Relaxed structures: Im-3m Li(110) on P63/mmc Ti2AlC(0001)

14 cells of Li(110) on 15 of Ti2AlC(0001), with [1-15] along [1-210]; the film is strained by +1.7% and −0.4% in the plane and −0.6% along its normal. The learned potential PET-MAD placed the film on the substrate, for up to three pairs of terminations. DFT then relaxed up to 6 Å on each side of the interface, with the rest of the substrate held and the rest of the film rigid, and the same atoms of each slab alone.

The interface (Al30C30Li70Ti60), relaxed in r2SCAN+rVV10:
190
Lattice="-4.578 -7.9293 0 10.682 -7.9293 0 0 0 38.4" pbc="T T F"
Al 6.11 -14.099 7.437
Al 1.532 -11.456 7.437
Al 4.584 -11.455 7.437
Al 7.636 -11.456 7.437
Al -3.046 -8.812 7.437
Al 0.006 -8.812 7.437
Al 3.058 -8.812 7.437
Al 6.11 -8.812 7.437
Al 9.162 -8.812 7.437
Al -1.52 -6.169 7.437
Al 1.532 -6.169 7.437
Al 4.584 -6.169 7.437
Al 7.636 -6.169 7.437
Al 0.006 -3.526 7.437
Al 3.058 -3.526 7.437
Ti 3.053 -12.335 9.67
Ti 6.105 -12.335 9.67
Ti -1.525 -9.692 9.67
Ti 1.527 -9.692 9.67
Ti 4.579 -9.692 9.67
Ti 7.631 -9.692 9.67
Ti -3.051 -7.049 9.67
Ti 0.001 -7.049 9.67
Ti 3.053 -7.049 9.67
Ti 6.105 -7.049 9.67
Ti 9.157 -7.049 9.67
Ti -1.525 -4.406 9.67
Ti 1.527 -4.406 9.67
Ti 4.579 -4.406 9.67
Ti 0.001 -1.762 9.67
C 4.579 -13.216 10.833
C 0.001 -10.573 10.833
C 3.053 -10.573 10.833
C 6.105 -10.573 10.833
C -1.525 -7.93 10.833
C 1.527 -7.93 10.833
C 4.579 -7.93 10.833
C 7.631 -7.93 10.833
C -3.051 -5.287 10.833
C 0.001 -5.287 10.833
C 3.053 -5.287 10.833
C 6.105 -5.287 10.833
C -1.525 -2.644 10.833
C 1.527 -2.644 10.833
C 0.001 -0.001 10.833
Ti 6.105 -14.097 11.98
Ti 1.527 -11.454 11.98
Ti 4.579 -11.454 11.98
Ti 7.631 -11.454 11.98
Ti -3.051 -8.811 11.98
Ti 0.001 -8.811 11.98
Ti 3.053 -8.811 11.98
Ti 6.105 -8.811 11.98
Ti 9.157 -8.811 11.98
Ti -1.525 -6.168 11.98
Ti 1.527 -6.168 11.98
Ti 4.579 -6.168 11.98
Ti 7.631 -6.168 11.98
Ti 0.001 -3.525 11.98
Ti 3.053 -3.525 11.98
Al 3.052 -12.335 14.229
Al 6.104 -12.334 14.229
Al -1.526 -9.691 14.229
Al 1.526 -9.691 14.229
Al 4.578 -9.691 14.229
Al 7.63 -9.691 14.229
Al -3.052 -7.048 14.229
Al 0 -7.048 14.229
Al 3.052 -7.048 14.229
Al 6.104 -7.048 14.229
Al 9.156 -7.048 14.229
Al -1.526 -4.405 14.229
Al 1.526 -4.405 14.229
Al 4.578 -4.405 14.229
Al 0 -1.762 14.229
Ti 6.098 -14.099 16.495
Ti 4.573 -11.454 16.493
Ti 7.621 -11.458 16.497
Ti 1.524 -11.439 16.49
Ti -3.054 -8.804 16.493
Ti 0 -8.793 16.496
Ti 3.05 -8.8 16.492
Ti 6.099 -8.813 16.49
Ti 9.147 -8.812 16.494
Ti -1.531 -6.161 16.498
Ti 1.525 -6.153 16.492
Ti 4.578 -6.158 16.487
Ti 7.624 -6.166 16.49
Ti -0.006 -3.517 16.493
Ti 3.054 -3.51 16.49
C 6.1 -5.278 17.65
C 4.566 -13.218 17.658
C 0.005 -10.556 17.656
C 3.046 -10.561 17.659
C 6.096 -10.585 17.659
C 9.147 -10.571 17.661
C -1.523 -7.923 17.663
C 1.528 -7.906 17.663
C 4.576 -7.927 17.651
C 7.619 -7.932 17.656
C 10.674 -7.931 17.657
C -3.057 -5.296 17.665
C -0.001 -5.271 17.66
C 3.056 -5.271 17.651
C 1.526 -2.634 17.653
Ti 6.096 -12.368 18.779
Ti 3.035 -12.323 18.765
Ti -1.522 -9.688 18.779
Ti 1.526 -9.655 18.775
Ti 4.583 -9.699 18.766
Ti 7.61 -9.702 18.775
Ti -3.057 -7.073 18.783
Ti 9.139 -7.058 18.769
Ti 0 -7.018 18.783
Ti 3.074 -7.029 18.768
Ti 6.093 -7.044 18.766
Ti -1.538 -4.402 18.779
Ti 1.54 -4.391 18.772
Ti 4.583 -4.386 18.771
Ti -0.003 -1.767 18.773
Li 9.105 -10.365 21.323
Li 7.21 -8.066 21.339
Li -2.517 -5.741 21.345
Li 0.245 -4.68 21.338
Li 3.142 -3.627 21.33
Li 1.294 -1.368 21.343
Li 5.562 -15.02 21.378
Li 3.609 -12.84 21.415
Li 6.194 -11.214 21.365
Li 1.496 -10.66 21.395
Li 4.122 -8.989 21.41
Li -0.522 -8.25 21.359
Li 2.112 -6.855 21.381
Li 5.123 -5.877 21.361
Li 1.85 -8.669 23.848
Li 5.841 -13.203 23.853
Li 3.843 -10.935 23.852
Li -0.932 -9.878 23.896
Li 6.664 -9.729 23.914
Li 9.526 -8.676 23.873
Li -2.877 -7.577 23.87
Li 4.701 -7.504 23.933
Li -0.119 -6.373 23.863
Li 7.561 -6.436 23.915
Li 2.743 -5.271 23.886
Li 5.596 -4.21 23.933
Li -2.067 -4.071 23.881
Li 0.791 -3.012 23.868
Li 5.372 -14.902 26.301
Li 3.41 -12.637 26.301
Li 6.244 -11.504 26.301
Li 1.448 -10.371 26.301
Li 9.078 -10.371 26.301
Li 4.282 -9.238 26.301
Li -0.514 -8.106 26.301
Li 7.116 -8.106 26.301
Li 2.32 -6.973 26.301
Li -2.476 -5.84 26.301
Li 5.154 -5.84 26.301
Li 0.358 -4.707 26.301
Li 3.192 -3.575 26.301
Li 1.23 -1.309 26.301
Li 5.805 -13.198 28.707
Li 1.009 -12.065 28.707
Li 3.843 -10.932 28.707
Li -0.953 -9.8 28.707
Li 6.677 -9.8 28.707
Li 1.881 -8.667 28.707
Li 9.511 -8.667 28.707
Li -2.915 -7.534 28.707
Li 4.715 -7.534 28.707
Li -0.081 -6.401 28.707
Li 7.549 -6.401 28.707
Li 2.753 -5.269 28.707
Li -2.043 -4.136 28.707
Li 0.791 -3.003 28.707
Li 5.355 -14.889 31.059
Li 3.393 -12.623 31.059
Li 6.227 -11.49 31.059
Li 1.431 -10.357 31.059
Li 9.061 -10.357 31.059
Li 4.265 -9.225 31.059
Li -0.531 -8.092 31.059
Li 7.099 -8.092 31.059
Li 2.303 -6.959 31.059
Li -2.493 -5.826 31.059
Li 5.137 -5.827 31.059
Li 0.341 -4.694 31.059
Li 3.175 -3.561 31.059
Li 1.213 -1.296 31.059

The strained slab of Im-3m Li(110) alone (Li70), relaxed in r2SCAN+rVV10:
70
Lattice="-4.578 -7.9293 0 10.682 -7.9293 0 0 0 23.04" pbc="T T F"
Li 5.297 -14.872 6.776
Li 3.357 -12.588 6.764
Li 6.187 -11.456 6.781
Li 1.376 -10.328 6.765
Li 9.022 -10.336 6.774
Li 4.21 -9.204 6.76
Li -0.573 -8.056 6.768
Li 7.04 -8.072 6.77
Li 2.271 -6.929 6.771
Li -2.549 -5.802 6.762
Li 5.102 -5.792 6.763
Li 0.293 -4.677 6.758
Li 3.126 -3.543 6.769
Li 1.175 -1.27 6.768
Li 5.797 -13.183 9.125
Li 1.013 -12.051 9.123
Li 3.838 -10.914 9.124
Li -0.957 -9.789 9.121
Li 6.674 -9.778 9.137
Li 1.872 -8.651 9.128
Li 9.513 -8.66 9.131
Li -2.917 -7.516 9.124
Li 4.705 -7.521 9.117
Li -0.08 -6.381 9.126
Li 7.548 -6.391 9.123
Li 2.756 -5.255 9.129
Li -2.051 -4.124 9.127
Li 0.786 -2.998 9.12
Li 5.378 -14.897 11.524
Li 3.416 -12.631 11.524
Li 6.25 -11.499 11.524
Li 1.454 -10.366 11.524
Li 9.084 -10.366 11.524
Li 4.288 -9.233 11.524
Li -0.508 -8.1 11.524
Li 7.122 -8.1 11.524
Li 2.326 -6.968 11.524
Li -2.47 -5.835 11.524
Li 5.16 -5.835 11.524
Li 0.364 -4.702 11.524
Li 3.198 -3.569 11.524
Li 1.236 -1.304 11.524
Li 5.812 -13.193 13.93
Li 1.016 -12.06 13.93
Li 3.85 -10.927 13.93
Li -0.946 -9.794 13.93
Li 6.684 -9.794 13.93
Li 1.888 -8.662 13.93
Li 9.518 -8.662 13.93
Li -2.908 -7.529 13.93
Li 4.722 -7.529 13.93
Li -0.074 -6.396 13.93
Li 7.556 -6.396 13.93
Li 2.76 -5.263 13.93
Li -2.036 -4.13 13.93
Li 0.798 -2.998 13.93
Li 5.361 -14.883 16.282
Li 3.399 -12.618 16.282
Li 6.233 -11.485 16.282
Li 1.437 -10.352 16.282
Li 9.067 -10.352 16.282
Li 4.271 -9.219 16.282
Li -0.525 -8.087 16.282
Li 7.105 -8.087 16.282
Li 2.309 -6.954 16.282
Li -2.487 -5.821 16.282
Li 5.143 -5.821 16.282
Li 0.347 -4.688 16.282
Li 3.181 -3.556 16.282
Li 1.219 -1.29 16.282

The interface (Al30C30Li70Ti60), relaxed in r2SCAN+rVV10:
190
Lattice="-4.578 -7.9293 0 10.682 -7.9293 0 0 0 38.4" pbc="T T F"
Ti 6.105 -14.099 7.583
Ti 1.527 -11.456 7.583
Ti 4.579 -11.456 7.583
Ti 7.631 -11.456 7.583
Ti -3.051 -8.813 7.583
Ti 0.001 -8.813 7.583
Ti 3.053 -8.813 7.583
Ti 6.105 -8.813 7.583
Ti 9.157 -8.813 7.583
Ti -1.525 -6.17 7.583
Ti 1.527 -6.17 7.583
Ti 4.579 -6.17 7.583
Ti 7.631 -6.17 7.583
Ti 0.001 -3.527 7.583
Ti 3.053 -3.527 7.583
C 4.58 -13.219 8.733
C 0.002 -10.576 8.733
C 3.054 -10.576 8.733
C 6.106 -10.576 8.733
C -1.524 -7.932 8.733
C 1.528 -7.933 8.733
C 4.58 -7.932 8.733
C 7.632 -7.932 8.733
C -3.05 -5.289 8.733
C 0.002 -5.289 8.733
C 3.054 -5.289 8.733
C 6.106 -5.289 8.733
C -1.524 -2.646 8.733
C 1.528 -2.646 8.733
C 0.002 -0.003 8.733
Ti 3.055 -12.337 9.882
Ti 6.107 -12.337 9.882
Ti -1.523 -9.694 9.882
Ti 1.529 -9.694 9.882
Ti 4.581 -9.694 9.882
Ti 7.633 -9.694 9.882
Ti -3.049 -7.051 9.882
Ti 0.003 -7.051 9.882
Ti 3.055 -7.051 9.882
Ti 6.107 -7.051 9.882
Ti 9.159 -7.051 9.882
Ti -1.523 -4.408 9.882
Ti 1.529 -4.408 9.882
Ti 4.581 -4.408 9.882
Ti 0.003 -1.765 9.882
Al 6.104 -14.097 12.14
Al 1.526 -11.454 12.14
Al 4.578 -11.453 12.14
Al 7.63 -11.453 12.14
Al -3.052 -8.81 12.14
Al 0 -8.81 12.14
Al 3.052 -8.81 12.14
Al 6.104 -8.81 12.14
Al 9.156 -8.81 12.14
Al -1.526 -6.167 12.14
Al 1.526 -6.167 12.14
Al 4.578 -6.167 12.14
Al 7.63 -6.167 12.14
Al 0 -3.524 12.14
Al 3.052 -3.524 12.14
Ti 3.052 -12.326 14.415
Ti 6.101 -12.33 14.419
Ti -1.532 -9.686 14.414
Ti 1.526 -9.681 14.413
Ti 4.578 -9.683 14.419
Ti 7.626 -9.69 14.421
Ti -3.058 -7.047 14.417
Ti -0.004 -7.043 14.417
Ti 3.051 -7.039 14.418
Ti 6.101 -7.042 14.417
Ti 9.151 -7.045 14.417
Ti -1.532 -4.404 14.421
Ti 1.523 -4.4 14.418
Ti 4.575 -4.398 14.413
Ti -0.008 -1.762 14.419
C 4.575 -13.208 15.56
C 7.625 -13.216 15.564
C -0.002 -10.564 15.552
C 3.053 -10.559 15.558
C 6.102 -10.568 15.567
C 9.148 -10.573 15.567
C -1.533 -7.927 15.559
C 1.523 -7.918 15.56
C 4.576 -7.917 15.564
C 7.625 -7.924 15.561
C 10.672 -7.93 15.561
C -0.005 -5.283 15.563
C 3.051 -5.276 15.563
C 6.103 -5.276 15.556
C 1.52 -2.639 15.561
Ti 6.096 -14.099 16.708
Ti 7.625 -11.459 16.721
Ti 1.528 -11.439 16.698
Ti 4.576 -11.441 16.714
Ti -3.062 -8.809 16.711
Ti -0.003 -8.805 16.705
Ti 3.048 -8.794 16.713
Ti 6.1 -8.801 16.711
Ti 9.143 -8.811 16.716
Ti -1.529 -6.172 16.714
Ti 1.523 -6.155 16.712
Ti 4.582 -6.151 16.714
Ti 7.627 -6.157 16.708
Ti -0.005 -3.522 16.714
Ti 3.052 -3.511 16.708
Al 6.068 -12.377 18.971
Al 3.046 -12.314 18.954
Al -1.531 -9.65 18.97
Al 1.52 -9.678 18.959
Al 7.55 -9.731 19.01
Al 4.55 -9.623 18.989
Al 0.034 -7.062 18.985
Al 9.13 -7.065 18.962
Al -3.064 -7.049 18.975
Al 3.059 -6.971 18.978
Al 6.127 -7.043 18.99
Al -1.508 -4.447 18.991
Al 1.537 -4.358 18.985
Al 4.617 -4.333 18.961
Al -0.047 -1.763 18.978
Li 4.592 -11.379 21.136
Li 2.972 -8.668 21.149
Li 4.628 -6.041 21.142
Li 6.033 -14.16 21.177
Li 7.62 -11.595 21.21
Li 1.618 -11.378 21.205
Li -3.119 -8.869 21.183
Li 0.007 -8.836 21.211
Li 9.083 -8.841 21.187
Li -1.538 -6.295 21.224
Li 1.517 -6.081 21.217
Li 7.687 -6.072 21.166
Li -0.032 -3.527 21.211
Li 3.091 -3.499 21.191
Li 6.019 -8.71 21.426
Li -0.011 -10.663 23.744
Li 8.296 -7.348 23.749
Li 3.67 -6.391 23.75
Li 6.369 -5.029 23.727
Li -1.255 -4.877 23.746
Li 1.729 -3.973 23.745
Li -0.344 -1.665 23.75
Li 6.725 -14.151 23.813
Li 4.64 -12.119 23.77
Li 7.217 -10.468 23.774
Li 2.961 -9.643 23.758
Li -2.03 -8.463 23.762
Li 0.757 -7.328 23.753
Li 4.219 -13.549 26.212
Li 7.053 -12.416 26.212
Li 2.257 -11.283 26.212
Li 5.091 -10.15 26.212
Li 0.295 -9.018 26.212
Li 7.925 -9.018 26.212
Li -4.501 -7.885 26.212
Li 3.129 -7.885 26.212
Li -1.667 -6.752 26.212
Li 5.963 -6.752 26.212
Li 1.167 -5.619 26.212
Li 4.001 -4.487 26.212
Li -0.795 -3.354 26.212
Li 2.039 -2.221 26.212
Li 6.615 -14.11 28.618
Li 4.653 -11.845 28.618
Li -0.143 -10.712 28.618
Li 7.487 -10.712 28.618
Li 2.691 -9.579 28.618
Li -2.105 -8.446 28.618
Li 5.525 -8.446 28.618
Li 0.729 -7.313 28.618
Li 8.359 -7.313 28.618
Li 3.563 -6.181 28.618
Li -1.233 -5.048 28.618
Li 6.397 -5.048 28.618
Li 1.601 -3.915 28.618
Li -0.361 -1.65 28.618
Li 4.203 -13.535 30.97
Li 7.037 -12.402 30.97
Li 2.241 -11.27 30.97
Li 5.075 -10.137 30.97
Li 0.279 -9.004 30.97
Li 7.909 -9.004 30.97
Li -4.517 -7.871 30.97
Li 3.113 -7.871 30.97
Li -1.683 -6.739 30.97
Li 5.947 -6.739 30.97
Li 1.151 -5.606 30.97
Li 3.985 -4.473 30.97
Li -0.811 -3.34 30.97
Li 2.023 -2.207 30.97
